Relaxed point defects in MgZnSi2P4 (I-4)

Each is one defect in a periodic cell, named by the atoms that it adds and removes. Nearby atoms may have rearranged, and its site needn't be the most stable one. Unless it was free, the lattice is the bulk crystal's, which may come from another functional.

One P vacancy (Mg6P23Si12Zn6, charge +3), relaxed in r2SCAN:
47
Lattice="2.7627 -8.2882 -5.2153 2.7627 8.2882 -5.2153 8.2882 -2.7627 5.2153" pbc="T T T"
Zn 5.442 -2.84 -7.864
P 6.936 -1.321 -6.643
P 4.199 1.174 -6.615
P 4.169 -4.291 -6.517
Si 5.31 -0.395 -5.567
Si 5.482 -5.518 -5.179
Mg 8.285 -2.822 -5.178
Mg 2.76 -2.728 -5.145
P 4.278 -6.877 -3.882
P 12.284 -4.232 -3.909
P 9.889 -1.409 -3.933
P 4.309 4.209 -3.948
P 6.748 -4.233 -3.848
P 4.393 -1.23 -3.795
Si 5.536 -8.269 -2.662
Zn 2.78 -5.528 -2.639
Si 5.565 -2.802 -2.608
Si 11.047 -2.845 -2.644
Zn 2.698 0.076 -2.634
Zn 8.27 -5.543 -2.541
Zn 8.633 -0.276 -2.364
Si 5.275 3.151 -2.305
P 1.448 -1.522 -1.37
P 9.617 1.566 -1.367
P 7.05 3.979 -1.413
P 9.631 -9.48 -1.332
P 6.905 -7.107 -1.283
P 4.078 -3.978 -1.343
P 9.622 -3.988 -1.318
P 6.948 -1.536 -1.34
P 4.078 1.586 -1.336
Mg 5.647 -5.395 -0.064
Si 8.315 -8.28 0.005
Si 2.792 -2.694 -0.025
Si 8.297 -2.745 0.01
Mg 5.547 0.043 -0.016
Mg 11.052 -0.037 -0.022
Si 8.265 2.707 0.037
P 4.005 -1.387 1.317
P 9.487 -1.379 1.333
P 9.5 -6.958 1.378
P 7.087 -4.054 1.381
P 7.034 1.433 1.381
Si 8.304 -5.509 2.603
Zn 5.561 -2.654 2.571
Si 8.276 0.024 2.627
Mg 8.278 -2.771 5.186

One P vacancy (Mg6P23Si12Zn6, charge -3), loosely relaxed in r2SCAN:
47
Lattice="2.7627 -8.2882 -5.2153 2.7627 8.2882 -5.2153 8.2882 -2.7627 5.2153" pbc="T T T"
Zn 5.515 -2.755 -7.872
Si 8.308 -0.038 -7.825
Zn 5.514 2.726 -7.771
P 4.192 -4.297 -6.552
P 6.855 -1.251 -6.635
P 4.251 1.101 -6.537
Si 5.58 -5.523 -5.251
Mg 8.256 -2.668 -5.159
Si 11.042 0.009 -5.194
Si 5.499 5.518 -5.237
Mg 2.867 -2.655 -5.15
Si 5.939 0.198 -5.123
Mg 7.724 2.212 -4.696
P 4.351 -6.864 -3.9
P 12.254 -4.21 -3.886
P 4.517 -1.217 -3.872
P 4.264 4.228 -3.902
P 6.751 -4.19 -3.846
P 9.872 -1.331 -3.846
Zn 8.096 0.067 -2.957
Si 5.705 2.837 -2.777
Si 5.521 -2.78 -2.553
Si 11.075 -2.748 -2.625
Zn 2.854 0.036 -2.644
Si 11.017 2.76 -2.621
Zn 8.295 5.494 -2.61
Zn 8.225 -5.56 -2.511
P 9.624 -9.482 -1.351
P 1.45 -1.521 -1.4
P 7.005 -1.541 -1.393
P 9.571 1.528 -1.373
P 4.192 1.635 -1.436
P 9.631 -3.989 -1.33
P 6.921 4.085 -1.252
P 6.819 -7.055 -1.2
P 4.129 -4.064 -1.224
Mg 5.545 0.019 -0.091
Mg 11.074 -0.044 -0.092
Si 8.23 -2.81 0.005
Mg 0.005 -0.004 0.002
Si 8.28 2.786 -0.026
P 9.543 -6.923 1.343
P 6.962 -4.225 1.278
P 4.018 -1.417 1.287
P 9.483 -1.444 1.33
P 7.047 1.442 1.344
Si 8.288 0.014 2.592

One P vacancy (Mg6P23Si12Zn6, charge +1), loosely relaxed in r2SCAN:
47
Lattice="2.7627 -8.2882 -5.2153 2.7627 8.2882 -5.2153 8.2882 -2.7627 5.2153" pbc="T T T"
Zn 5.491 -2.74 -7.81
P 4.2 -4.305 -6.562
P 6.874 -1.187 -6.588
P 4.216 1.218 -6.56
Mg 8.263 -2.752 -5.251
Si 5.545 -5.508 -5.231
Mg 2.821 -2.715 -5.179
Si 5.659 0.124 -5.186
Mg 7.985 2.548 -5.019
P 4.331 -6.855 -3.904
P 6.772 -4.198 -3.877
P 12.28 -4.204 -3.905
P 9.887 -1.395 -3.926
P 4.419 -1.258 -3.866
P 4.292 4.223 -3.924
Si 5.543 -8.276 -2.625
Zn 2.766 -5.522 -2.631
Zn 8.256 -5.531 -2.551
Si 5.545 -2.784 -2.617
Si 11.083 -2.802 -2.589
Zn 2.774 -0.002 -2.643
Si 5.46 2.89 -2.596
Zn 8.584 -0.262 -2.389
P 9.609 -9.484 -1.363
P 1.422 -1.527 -1.381
P 4.117 1.558 -1.403
P 9.602 1.557 -1.371
P 6.973 3.981 -1.384
P 6.877 -7.04 -1.262
P 4.102 -4.004 -1.319
P 9.63 -3.991 -1.322
P 6.949 -1.562 -1.333
Si 8.297 -8.261 -0.013
Si 8.26 -2.805 0.011
Si 2.765 -2.726 -0.042
Mg 5.524 0.019 -0.023
Mg 11.032 -0.031 -0.009
Si 8.258 2.744 0.013
P 9.516 -6.937 1.333
P 6.992 -4.174 1.303
P 9.474 -1.453 1.345
P 3.988 -1.41 1.32
P 7.04 1.431 1.359
Si 8.286 -5.522 2.575
Zn 5.544 -2.738 2.569
Si 8.282 0.007 2.598
Mg 8.289 -2.74 5.194

One P vacancy (Mg6P23Si12Zn6, charge -1), loosely relaxed in r2SCAN:
47
Lattice="2.7627 -8.2882 -5.2153 2.7627 8.2882 -5.2153 8.2882 -2.7627 5.2153" pbc="T T T"
Zn 5.522 -2.811 -7.908
P 6.839 -1.278 -6.695
P 4.194 -4.302 -6.571
P 4.209 1.189 -6.565
Si 5.578 -5.528 -5.274
Si 5.81 0.144 -5.287
Mg 2.851 -2.691 -5.17
Mg 8.208 -2.694 -5.194
Mg 2.79 2.734 -5.208
Mg 7.656 2.334 -4.856
P 4.348 -6.868 -3.924
P 6.751 -4.205 -3.863
P 12.275 -4.188 -3.875
P 9.862 -1.351 -3.883
P 4.47 -1.236 -3.906
P 4.333 4.196 -3.911
Si 5.767 2.836 -2.726
Si 5.54 -8.33 -2.642
Zn 2.763 -5.534 -2.633
Si 5.521 -2.785 -2.618
Si 11.066 -2.781 -2.59
Zn 2.863 0.042 -2.643
Zn 8.206 -5.555 -2.514
Zn 8.569 -0.201 -2.338
P 9.606 -9.47 -1.361
P 1.447 -1.513 -1.41
P 4.208 1.642 -1.449
P 4.111 -4.027 -1.296
P 9.613 -3.993 -1.317
P 6.941 -1.567 -1.321
P 9.609 1.602 -1.314
P 6.796 -7.049 -1.214
P 6.94 4.122 -1.246
Si 8.27 -8.251 -0.013
Si 2.743 -2.755 -0.044
Si 8.228 -2.827 0.034
Mg 5.509 0.055 -0.05
Si 8.229 2.832 0.019
P 9.51 -6.922 1.325
P 6.933 -4.223 1.272
P 9.468 -1.454 1.343
P 4.014 -1.421 1.285
P 7.036 1.45 1.361
Si 8.272 -5.499 2.566
Zn 5.537 -2.768 2.595
Si 8.282 0.015 2.596
Mg 8.29 -2.751 5.187

One P vacancy (Mg6P23Si12Zn6, charge +2, atomic moments summing to 0.4 μB), relaxed in r2SCAN:
47
Lattice="2.7627 -8.2882 -5.2153 2.7627 8.2882 -5.2153 8.2882 -2.7627 5.2153" pbc="T T T"
Zn 5.456 -2.8 -7.849
P 6.881 -1.28 -6.647
P 4.207 1.192 -6.59
P 4.183 -4.3 -6.54
Si 5.549 -0.084 -5.342
Si 5.501 -5.507 -5.186
Mg 8.258 -2.769 -5.214
Mg 2.796 -2.718 -5.169
Mg 8.235 2.733 -5.175
P 4.303 4.201 -3.95
P 4.3 -6.868 -3.881
P 6.759 -4.211 -3.857
P 12.283 -4.219 -3.915
P 9.89 -1.409 -3.932
P 4.397 -1.265 -3.836
Zn 2.749 0.022 -2.654
Si 5.529 -8.291 -2.641
Zn 2.759 -5.525 -2.63
Si 5.551 -2.789 -2.61
Si 11.071 -2.827 -2.617
Zn 8.258 -5.536 -2.546
Zn 8.605 -0.278 -2.382
Si 5.304 3.097 -2.359
P 1.436 -1.526 -1.376
P 4.081 1.573 -1.351
P 9.606 1.556 -1.375
P 7.024 3.994 -1.388
P 9.623 -9.483 -1.35
P 6.901 -7.094 -1.288
P 4.085 -3.991 -1.334
P 9.626 -3.992 -1.327
P 6.948 -1.552 -1.334
Si 8.31 -8.277 -0.002
Si 8.283 -2.777 0.005
Si 2.782 -2.709 -0.036
Mg 11.037 -0.051 -0.025
Mg 5.54 0.031 -0.022
Si 8.265 2.717 0.029
P 9.51 -6.943 1.348
P 7.045 -4.11 1.343
P 3.998 -1.398 1.311
P 9.483 -1.424 1.342
P 7.036 1.429 1.372
Si 8.298 -5.518 2.588
Zn 5.558 -2.682 2.559
Si 8.283 0.012 2.612
Mg 8.289 -2.755 5.189

One P vacancy (Mg6P23Si12Zn6, charge -2, atomic moments summing to 0.4 μB), relaxed in r2SCAN:
47
Lattice="2.7627 -8.2882 -5.2153 2.7627 8.2882 -5.2153 8.2882 -2.7627 5.2153" pbc="T T T"
Zn 5.518 -2.798 -7.898
Zn 5.525 2.753 -7.797
P 6.851 -1.281 -6.673
P 4.193 -4.303 -6.559
P 4.226 1.156 -6.547
Si 5.58 -5.527 -5.259
Mg 2.846 -2.683 -5.166
Mg 8.242 -2.675 -5.161
Si 5.841 0.143 -5.234
Mg 7.695 2.187 -4.711
P 4.344 -6.86 -3.907
P 6.747 -4.193 -3.853
P 12.271 -4.197 -3.881
P 4.48 -1.246 -3.894
P 4.301 4.207 -3.91
P 9.877 -1.332 -3.849
Zn 2.858 0.037 -2.65
Zn 8.319 0.024 -2.689
Si 5.733 2.839 -2.739
Si 5.543 -8.328 -2.63
Si 5.519 -2.785 -2.573
Si 11.074 -2.769 -2.603
Zn 8.213 -5.558 -2.519
P 9.619 -9.477 -1.357
P 1.456 -1.519 -1.408
P 6.983 -1.533 -1.38
P 4.196 1.635 -1.442
P 9.619 -3.989 -1.325
P 9.601 1.575 -1.334
P 6.809 -7.052 -1.212
P 4.138 -4.062 -1.236
P 6.933 4.11 -1.246
Mg 5.528 0.034 -0.073
Si 8.275 -8.267 0.001
Si 2.744 -2.769 -0.035
Si 8.228 -2.804 0.007
Mg 0.012 0.003 -0.018
Mg 11.066 -0.032 -0.04
Si 8.257 2.815 -0.002
P 9.524 -6.925 1.336
P 6.946 -4.22 1.266
P 4.015 -1.421 1.284
P 9.473 -1.446 1.336
P 7.042 1.447 1.349
Si 8.265 -5.504 2.576
Zn 5.537 -2.779 2.596
Si 8.285 0.017 2.593

One Mg vacancy (Mg5P24Si12Zn6, charge -2), loosely relaxed in r2SCAN:
47
Lattice="2.7627 -8.2882 -5.2153 2.7627 8.2882 -5.2153 8.2882 -2.7627 5.2153" pbc="T T T"
Zn 5.487 -2.702 -7.903
P 4.202 -4.304 -6.589
P 6.86 -1.21 -6.569
P 4.175 1.204 -6.569
Si 5.483 -5.56 -5.208
Mg 8.282 -2.77 -5.234
Si 5.509 -0.009 -5.228
P 4.219 -6.993 -4.043
P 12.357 -4.07 -4.019
P 6.727 -4.203 -3.882
P 4.291 -1.336 -3.862
P 9.833 -1.34 -3.891
P 6.736 1.328 -3.88
P 4.32 4.188 -3.883
Si 5.49 -8.26 -2.681
Zn 2.8 -5.608 -2.699
Si 11.081 -2.803 -2.674
Zn 8.289 -5.534 -2.61
Si 5.519 -2.776 -2.618
Zn 8.302 -0.004 -2.614
Si 5.525 2.76 -2.61
Zn 2.69 -0.04 -2.532
P 6.947 -7.092 -1.365
P 4.089 -3.999 -1.37
P 9.636 -3.98 -1.354
P 6.954 -1.56 -1.342
P 4.097 1.545 -1.339
P 9.622 1.551 -1.341
P 6.965 3.963 -1.339
P 9.743 -9.581 -1.201
P 1.321 -1.476 -1.196
Si 8.315 -8.316 -0.039
Mg 11.048 -5.551 -0.003
Mg 5.538 -5.53 -0.009
Si 8.298 -2.775 0.006
Si 2.746 -2.747 -0.035
Mg 5.522 -0.005 0.015
Mg 11.047 -0.006 0.001
Si 8.325 2.79 0.035
P 9.496 -6.96 1.35
P 7.083 -4.11 1.348
P 7.085 1.423 1.344
P 3.989 -1.452 1.361
P 9.499 -1.426 1.351
Si 8.333 -5.504 2.654
Zn 5.595 -2.721 2.683
Si 8.249 -0.032 2.654

One Mg vacancy (Mg5P24Si12Zn6, charge -1, atomic moments summing to 0.5 μB), loosely relaxed in r2SCAN:
47
Lattice="2.7627 -8.2882 -5.2153 2.7627 8.2882 -5.2153 8.2882 -2.7627 5.2153" pbc="T T T"
Zn 5.515 -2.699 -7.91
P 4.218 -4.282 -6.587
P 6.85 -1.209 -6.574
P 4.175 1.203 -6.571
Si 5.508 -5.535 -5.217
Mg 8.277 -2.774 -5.244
Si 5.504 -0.006 -5.224
Si 11.043 -0.005 -5.217
Mg 2.764 2.754 -5.214
P 4.214 -6.945 -4.05
P 12.344 -4.081 -4.031
P 6.735 -4.2 -3.87
P 4.284 -1.334 -3.859
P 9.809 -1.339 -3.887
P 6.738 1.328 -3.887
P 4.322 4.18 -3.882
Si 5.48 -8.279 -2.69
Zn 2.778 -5.594 -2.674
Si 11.074 -2.782 -2.679
Zn 8.297 -5.528 -2.612
Si 5.515 -2.769 -2.618
Zn 8.284 -0.003 -2.611
Si 5.523 2.747 -2.614
Zn 8.343 5.513 -2.562
Zn 2.701 -0.036 -2.526
Si 11.091 2.785 -2.543
P 6.951 -7.094 -1.389
P 4.092 -4.001 -1.37
P 9.642 -3.979 -1.363
P 6.954 -1.564 -1.34
P 4.101 1.544 -1.334
P 9.622 1.536 -1.344
P 6.958 3.948 -1.339
P 9.685 -9.562 -1.22
P 1.332 -1.475 -1.178
Mg 5.542 -5.535 -0.009
Mg 11.048 -5.541 -0.003
Si 2.753 -2.764 -0.022
Si 8.307 -2.768 0
Mg 5.53 -0.005 0.013
Si 8.322 2.764 0.02
P 7.1 -4.115 1.343
P 9.498 -6.949 1.355
P 3.993 -1.453 1.358
P 9.516 -1.436 1.358
P 7.089 1.41 1.365
Si 8.298 -0.031 2.659

One Zn vacancy (Mg6P24Si12Zn5, charge -2), loosely relaxed in r2SCAN:
47
Lattice="2.7627 -8.2882 -5.2153 2.7627 8.2882 -5.2153 8.2882 -2.7627 5.2153" pbc="T T T"
Mg 5.553 0.07 -10.319
Zn 5.543 -2.78 -7.833
P 4.262 1.209 -6.674
P 6.879 -1.224 -6.57
P 4.213 -4.319 -6.528
Si 5.491 0 -5.267
Mg 2.827 2.724 -5.328
Si 5.537 -5.57 -5.171
Mg 8.291 -2.765 -5.219
Si 11.061 0.048 -5.156
Mg 2.735 -2.847 -5.098
P 6.761 -4.182 -3.862
P 12.255 -4.206 -3.864
P 9.843 -1.367 -3.872
P 4.326 -1.335 -3.878
P 6.75 1.33 -3.914
P 4.32 4.188 -3.926
P 4.314 -6.785 -3.769
Si 5.524 -8.275 -2.655
Si 5.533 2.759 -2.655
Zn 8.27 -5.534 -2.571
Si 5.517 -2.766 -2.582
Si 11.061 -2.783 -2.556
Zn 2.764 -0.005 -2.61
Zn 8.301 0.001 -2.638
P 4.018 -3.973 -1.47
P 4.118 1.558 -1.356
P 6.95 3.966 -1.351
P 9.63 -9.483 -1.308
P 6.94 -7.094 -1.324
P 9.632 -4.022 -1.292
P 1.381 -1.504 -1.324
P 6.981 -1.54 -1.35
P 9.611 1.557 -1.347
Mg 5.456 -5.471 -0.107
Si 2.795 -2.756 -0.064
Si 8.289 -2.764 0.005
Mg 5.531 -0.009 -0.009
Si 8.28 2.753 0.003
P 7.025 -4.076 1.322
P 3.987 -1.436 1.333
P 9.524 -1.406 1.323
P 7.067 1.42 1.356
P 9.494 -7.007 1.484
Si 8.268 -5.513 2.571
Zn 5.528 -2.733 2.621
Si 8.305 0.002 2.624

One Zn vacancy (Mg6P24Si12Zn5, charge -1, atomic moments summing to 0.5 μB), loosely relaxed in r2SCAN:
47
Lattice="2.7627 -8.2882 -5.2153 2.7627 8.2882 -5.2153 8.2882 -2.7627 5.2153" pbc="T T T"
Mg 5.555 0.073 -10.298
Zn 5.541 -2.78 -7.834
P 4.197 1.217 -6.657
P 6.88 -1.222 -6.581
P 4.22 -4.329 -6.541
Si 5.512 0.021 -5.291
Mg 2.8 2.743 -5.287
Si 5.547 -5.561 -5.18
Mg 8.285 -2.768 -5.232
Mg 2.784 -2.833 -5.131
Si 11.067 0.002 -5.149
P 6.767 -4.182 -3.863
P 12.257 -4.211 -3.866
P 9.827 -1.378 -3.864
P 4.328 -1.313 -3.899
P 6.746 1.334 -3.913
P 4.319 4.191 -3.916
P 4.346 -6.782 -3.752
Si 5.546 -8.292 -2.646
Zn 8.269 -5.541 -2.575
Si 11.043 -2.808 -2.572
Si 5.532 -2.748 -2.609
Zn 2.769 0.002 -2.619
Zn 8.295 0.001 -2.639
Si 5.53 2.76 -2.648
Si 11.012 2.795 -2.596
Zn 8.294 5.535 -2.587
P 4.016 -3.946 -1.473
P 4.115 1.552 -1.358
P 6.95 3.964 -1.351
P 9.643 -9.5 -1.308
P 6.957 -7.1 -1.313
P 9.624 -4.035 -1.288
P 1.388 -1.486 -1.32
P 6.976 -1.54 -1.348
P 9.6 1.549 -1.34
Mg 5.451 -5.498 -0.116
Si 8.29 -2.769 0.002
Si 2.775 -2.74 -0.047
Mg 5.533 -0.001 -0.009
Si 8.272 2.752 0.009
P 7.025 -4.095 1.303
P 4.004 -1.442 1.332
P 9.516 -1.419 1.327
P 7.063 1.419 1.362
P 9.493 -6.958 1.46
Si 8.304 -0.002 2.618

One Si vacancy (Mg6P24Si11Zn6, charge -4), relaxed in r2SCAN:
47
Lattice="2.7627 -8.2882 -5.2153 2.7627 8.2882 -5.2153 8.2882 -2.7627 5.2153" pbc="T T T"
Zn 5.638 -2.838 -7.93
Si 8.286 -0.03 -7.813
Zn 5.485 2.762 -7.721
P 4.187 -4.303 -6.557
P 6.904 -1.301 -6.572
P 4.209 1.164 -6.462
Si 5.488 -5.66 -5.256
Mg 8.381 -2.912 -5.312
Mg 13.807 -2.767 -5.205
Si 5.682 -0.035 -5.162
Si 11.035 -0.006 -5.226
Si 5.409 5.558 -5.189
Mg 8.145 2.695 -5.085
Mg 2.886 2.855 -5.124
P 6.689 -4.221 -3.922
P 4.325 -1.355 -3.887
P 9.856 -1.381 -3.88
P 4.243 -6.861 -3.784
P 12.318 -4.21 -3.806
P 6.644 1.298 -3.764
P 4.46 4.185 -3.834
Zn 8.272 -5.533 -2.676
Zn 8.26 0.017 -2.709
Si 5.508 -2.797 -2.615
Si 11.103 -2.769 -2.588
Zn 2.804 0.096 -2.562
Si 11.024 2.767 -2.584
Zn 8.22 5.492 -2.521
P 9.633 -9.481 -1.357
P 9.61 -3.978 -1.354
P 1.423 -1.479 -1.421
P 4.068 1.676 -1.43
P 6.976 3.863 -1.438
P 6.932 -7.033 -1.324
P 4.07 -3.946 -1.292
P 6.933 -1.55 -1.349
P 9.641 1.516 -1.322
Mg 5.444 0.129 -0.137
Si 8.309 2.88 -0.058
Mg 11.049 -5.53 -0.001
Si 8.261 -2.756 -0.01
P 7.059 -4.106 1.332
P 3.998 -1.379 1.3
P 9.485 -1.385 1.297
P 7.097 1.452 1.274
P 9.484 -6.956 1.356
Si 8.287 0.043 2.583

One Si vacancy (Mg6P24Si11Zn6, charge -3, atomic moments summing to 0.5 μB), loosely relaxed in r2SCAN:
47
Lattice="2.7627 -8.2882 -5.2153 2.7627 8.2882 -5.2153 8.2882 -2.7627 5.2153" pbc="T T T"
Mg 5.52 0.001 -10.411
Zn 5.601 -2.828 -7.853
Si 8.283 -0.027 -7.81
Zn 5.497 2.763 -7.737
P 4.181 -4.304 -6.54
P 6.914 -1.302 -6.547
P 4.216 1.157 -6.493
Mg 8.388 -2.922 -5.296
Si 5.494 -5.651 -5.246
Si 5.654 -0.033 -5.178
Si 11.038 -0.005 -5.219
Mg 2.82 2.755 -5.172
Si 5.485 5.564 -5.202
Mg 8.199 2.718 -5.124
P 6.692 -4.218 -3.915
P 9.845 -1.378 -3.88
P 4.324 -1.343 -3.878
P 4.348 4.193 -3.921
P 4.253 -6.863 -3.79
P 12.319 -4.215 -3.812
P 6.671 1.332 -3.825
Zn 8.274 -5.531 -2.67
Zn 8.252 0.019 -2.679
Si 5.522 -2.78 -2.62
Si 11.091 -2.774 -2.595
Si 11.029 2.756 -2.589
Zn 2.8 0.081 -2.538
Zn 8.247 5.506 -2.501
P 4.063 1.699 -1.451
P 6.982 3.873 -1.453
P 9.61 -3.979 -1.356
P 1.418 -1.509 -1.384
P 9.64 -9.478 -1.344
P 6.946 -7.047 -1.334
P 4.093 -3.955 -1.31
P 6.935 -1.537 -1.342
P 9.629 1.524 -1.319
Mg 5.444 0.143 -0.144
Si 8.295 2.876 -0.051
Mg 11.045 -5.519 0.008
Si 8.263 -2.761 -0.009
P 7.065 -4.098 1.343
P 4.016 -1.377 1.317
P 9.47 -1.413 1.331
P 7.091 1.453 1.278
P 9.492 -6.958 1.359
Si 8.282 0.046 2.591

One interstitial P atom (Mg6P25Si12Zn6, charge +1), relaxed in r2SCAN:
49
Lattice="2.7627 -8.2882 -5.2153 2.7627 8.2882 -5.2153 8.2882 -2.7627 5.2153" pbc="T T T"
Zn 6.552 -2.729 -7.768
P 7.109 -1.025 -6.469
P 4.166 1.28 -6.508
P 3.741 -4.442 -6.438
Si 5.47 -5.507 -5.31
Mg 8.38 -2.775 -5.2
Si 5.526 0.031 -5.245
Si 11.021 -0.025 -5.221
Mg 2.759 8.15 -5.127
P 4.637 4.071 -4.087
P 6.73 -4.179 -4.012
P 4.314 -1.328 -3.956
P 4.316 -6.864 -3.928
P 6.823 1.249 -3.889
P 12.08 -4.279 -3.769
P 9.832 -1.34 -3.838
P 1.74 4.829 -2.999
Si 5.648 -8.2 -2.681
Zn 8.28 -5.481 -2.688
Si 5.554 -2.758 -2.729
Zn 2.698 -0.032 -2.679
Si 5.624 2.678 -2.68
Zn 2.757 -5.533 -2.637
Zn 8.301 -0.054 -2.575
Si 11.005 2.735 -2.622
Zn 8.205 5.448 -2.641
Si 10.995 -2.704 -2.5
P 4.18 -3.986 -1.481
P 4.001 1.607 -1.508
P 7.039 -7.022 -1.388
P 9.529 -3.945 -1.358
P 1.428 -1.583 -1.368
P 6.898 -1.554 -1.379
P 6.912 3.917 -1.366
P 9.492 -9.698 -1.265
P 9.599 1.533 -1.344
Mg 5.427 0.047 -0.159
Mg 5.519 -5.551 -0.056
Si 2.92 -2.744 -0.15
Si 8.183 -2.771 -0.008
Si 8.19 2.672 -0.022
Mg 10.876 -5.416 0.093
Mg 10.968 0.096 0.143
P 7.013 -4.132 1.336
P 9.405 -1.457 1.329
P 4.038 -1.411 1.283
P 6.94 1.358 1.312
P 9.459 -6.988 1.359
Si 8.033 -0.196 2.6

One interstitial P atom (Mg6P25Si12Zn6, charge +3), loosely relaxed in r2SCAN:
49
Lattice="2.7627 -8.2882 -5.2153 2.7627 8.2882 -5.2153 8.2882 -2.7627 5.2153" pbc="T T T"
Zn 5.252 -2.901 -7.866
Si 8.077 -0.177 -7.799
P 6.745 -1.562 -6.668
P 4.308 1.149 -6.564
P 4.11 -4.333 -6.408
P 9.096 0.899 -5.999
Si 5.635 -0.176 -5.362
Mg 8.323 -2.944 -5.302
Mg 2.799 2.644 -5.258
Si 5.447 5.566 -5.216
Si 5.465 -5.595 -5.13
Si 10.953 -0.115 -5.054
Mg 2.795 -2.768 -4.982
P 7.489 0.806 -4.39
P 12.232 -4.26 -3.922
P 4.075 4.307 -3.94
P 4.223 -6.927 -3.828
P 9.871 -1.61 -3.815
P 4.377 -1.158 -3.814
P 6.981 2.844 -3.784
P 6.683 -4.238 -3.746
Zn 8.626 -5.157 -2.799
Zn 2.747 -5.516 -2.614
Si 5.481 -2.653 -2.606
Zn 2.673 0.043 -2.58
Si 11.009 2.738 -2.605
Si 5.131 2.95 -2.58
Si 11.147 -2.887 -2.532
Zn 8.478 -0.257 -2.498
P 7.12 3.729 -1.612
P 4.043 -3.917 -1.386
P 1.372 -1.527 -1.379
P 9.652 1.45 -1.352
P 9.483 -9.454 -1.329
P 6.953 -1.547 -1.278
P 4.032 1.523 -1.288
P 9.71 -3.961 -1.148
Mg 6.273 -4.913 -0.889
Mg 5.489 -0.013 0.024
Si 8.305 2.616 0
Mg 10.958 5.53 -0.04
Si 8.325 -2.689 0.106
P 7.069 -4.074 1.33
P 9.418 -7.005 1.382
P 3.93 -1.425 1.363
P 9.482 -1.326 1.424
P 7.015 1.41 1.379
Zn 5.531 -2.691 2.559
Si 8.225 0.03 2.718

One interstitial P atom (Mg6P25Si12Zn6, charge -1), relaxed in r2SCAN:
49
Lattice="2.7627 -8.2882 -5.2153 2.7627 8.2882 -5.2153 8.2882 -2.7627 5.2153" pbc="T T T"
Zn 5.49 -2.771 -7.897
Si 8.304 -0.048 -7.847
P 4.259 -4.38 -6.615
P 6.843 -1.21 -6.578
P 4.191 1.391 -6.405
Si 5.509 -5.597 -5.213
Mg 8.249 -2.761 -5.226
Si 5.546 0.037 -5.24
Mg 8.324 2.748 -5.183
Mg 2.778 2.883 -5
P 4.269 -7.006 -3.949
P 6.715 -4.217 -3.877
P 4.317 -1.322 -3.944
P 9.805 -1.302 -3.908
P 6.747 1.36 -3.86
P 4.453 4.226 -3.786
P 9.698 -6.879 -3.66
P 12.052 -3.971 -3.449
Zn 2.79 -5.573 -2.685
Zn 2.797 0.019 -2.672
Zn 8.21 -0.037 -2.702
Si 5.509 -2.756 -2.641
Zn 8.183 -5.482 -2.48
Si 5.591 2.759 -2.541
Zn 8.31 5.438 -2.51
Si 10.923 -2.491 -2.375
P 10.03 1.189 -1.803
P 4.151 -4.035 -1.38
P 1.575 -1.597 -1.443
P 9.662 -9.621 -1.271
P 6.925 -7.129 -1.304
P 9.523 -3.853 -1.265
P 6.906 -1.518 -1.344
P 4.116 1.527 -1.35
P 6.955 3.944 -1.216
Mg 11.176 -5.422 -0.282
P 10.052 2.522 -0.146
Si 8.333 -8.328 -0.025
Si 2.857 -2.796 -0.026
Mg 5.522 0.024 0.038
Mg 10.936 5.139 -0.002
Si 8.185 -2.725 0.068
Si 8.066 2.974 0.475
P 9.751 -6.966 1.057
P 9.449 -1.391 1.345
P 7.098 -4.146 1.393
P 4.054 -1.479 1.372
Si 8.538 -5.629 2.378
Si 8.257 -0.046 2.681

One interstitial P atom (Mg6P25Si12Zn6, charge -3), loosely relaxed in r2SCAN:
49
Lattice="2.7627 -8.2882 -5.2153 2.7627 8.2882 -5.2153 8.2882 -2.7627 5.2153" pbc="T T T"
Zn 5.528 -2.796 -7.867
Si 8.276 -0.039 -7.835
P 4.262 -4.386 -6.624
P 6.853 -1.247 -6.567
P 4.17 1.229 -6.584
Si 5.536 -5.595 -5.25
Mg 8.32 -2.807 -5.22
Si 5.509 0.001 -5.243
Si 5.555 5.457 -5.199
Mg 8.298 2.839 -5.088
P 4.265 -1.399 -3.984
P 4.283 -6.925 -3.916
P 12.243 -4.265 -3.919
P 6.668 -4.172 -3.906
P 9.878 -1.317 -3.921
P 6.713 1.342 -3.888
P 4.31 4.121 -3.879
P 9.565 -6.456 -3.278
Zn 2.747 -5.525 -2.665
Si 5.48 -2.765 -2.671
Si 11.06 -2.774 -2.667
Zn 8.372 0.082 -2.614
Si 5.515 2.72 -2.566
Zn 8.338 5.425 -2.586
Zn 3.028 -0.162 -2.445
Zn 7.945 -5.246 -2.292
P 9.811 1.748 -1.558
P 9.647 -9.494 -1.423
P 4.111 -4.024 -1.361
P 6.879 -1.483 -1.407
P 9.553 -3.766 -1.324
P 1.534 -1.596 -1.339
P 6.982 3.875 -1.307
P 6.815 -7.087 -1.238
P 4.247 1.459 -1.197
Mg 11.027 -5.511 -0.338
Si 8.32 -8.285 -0.081
Mg 10.932 -0.018 -0.009
Si 8.415 -2.445 0.054
P 8.439 0.271 0.233
Si 8.14 2.52 0.157
Mg 5.796 0.128 0.306
P 9.623 -6.919 1.151
P 7.214 -3.976 1.233
P 4.03 -1.456 1.354
P 9.755 -1.638 1.686
Si 8.454 -5.447 2.408
Si 8.29 0.055 2.456
Mg 8.259 -2.839 5.105
